Relaxed crystal structures

LaBi3O4Cl4 (Amm2), relaxed in HSE06:
{"group": "Amm2", "cell": {"a": 3.939, "b": 7.856, "c": 15.027}, "sites": [["La", "2a", 0, 0, 0], ["Bi", "2a", 0, 0, 0.4813], ["Bi", "4e", 0.5, 0.2442, 0.8246], ["O", "2b", 0.5, 0, 0.405], ["O", "2b", 0.5, 0, 0.9052], ["O", "4d", 0, 0.2416, 0.4041], ["Cl", "2a", 0, 0, 0.2264], ["Cl", "2a", 0, 0, 0.7329], ["Cl", "4e", 0.5, 0.2414, 0.078]]}

BiOBr (P4/nmm), relaxed in HSE06:
{"group": "P4/nmm", "origin": 2, "cell": {"a": 3.905, "c": 9.172}, "sites": [["Bi", "2c", 0.25, 0.25, 0.1355], ["O", "2a", 0.75, 0.25, 0], ["Br", "2c", 0.25, 0.25, 0.6905]]}

TlBiTi2O6 (R3m), relaxed in HSE06:
{"group": "R3m", "cell": {"a": 5.614, "c": 14.322}, "sites": [["Tl", "3a", 0, 0, 0], ["Bi", "3a", 0, 0, 0.4659], ["Ti", "3a", 0, 0, 0.2407], ["Ti", "3a", 0, 0, 0.7584], ["O", "9b", 0.1627, 0.8373, 0.362], ["O", "9b", 0.168, 0.832, 0.85]]}

Bi2TiMoO8 (C2), relaxed in HSE06:
{"group": "I2", "cell": {"a": 5.392, "b": 11.483, "c": 5.075, "beta": 93.05}, "sites": [["Bi", "2a", 0, 0.6361, 0], ["Bi", "2b", 0, 0.3711, 0.5], ["Ti", "2a", 0, 0.133, 0], ["Mo", "2b", 0, 0.9208, 0.5], ["O", "4c", 0.2251, 0.0556, 0.8006], ["O", "4c", 0.7493, 0.9816, 0.6793], ["O", "4c", 0.1513, 0.2262, 0.2523], ["O", "4c", 0.8574, 0.8234, 0.2703]]}

Bi2ZrMoO8 (C2), relaxed in HSE06:
{"group": "I2", "cell": {"a": 5.517, "b": 11.395, "c": 5.15, "beta": 95.17}, "sites": [["Bi", "2a", 0, 0.6361, 0], ["Bi", "2b", 0, 0.3646, 0.5], ["Zr", "2a", 0, 0.1152, 0], ["Mo", "2b", 0, 0.9201, 0.5], ["O", "4c", 0.2427, 0.0452, 0.7685], ["O", "4c", 0.7853, 0.981, 0.7168], ["O", "4c", 0.1582, 0.2251, 0.269], ["O", "4c", 0.8432, 0.8163, 0.2909]]}

BiNbO4 (Cmc21), relaxed in HSE06:
{"group": "Cmc2_1", "cell": {"a": 3.891, "b": 15.166, "c": 5.682}, "sites": [["Bi", "4a", 0, 0.1943, 0.178], ["Nb", "4a", 0, 0.4176, 0.229], ["O", "4a", 0, 0.3019, 0.4614], ["O", "4a", 0, 0.3238, 0.9964], ["O", "4a", 0, 0.4854, 0.5381], ["O", "4a", 0, 0.9064, 0.2739]]}
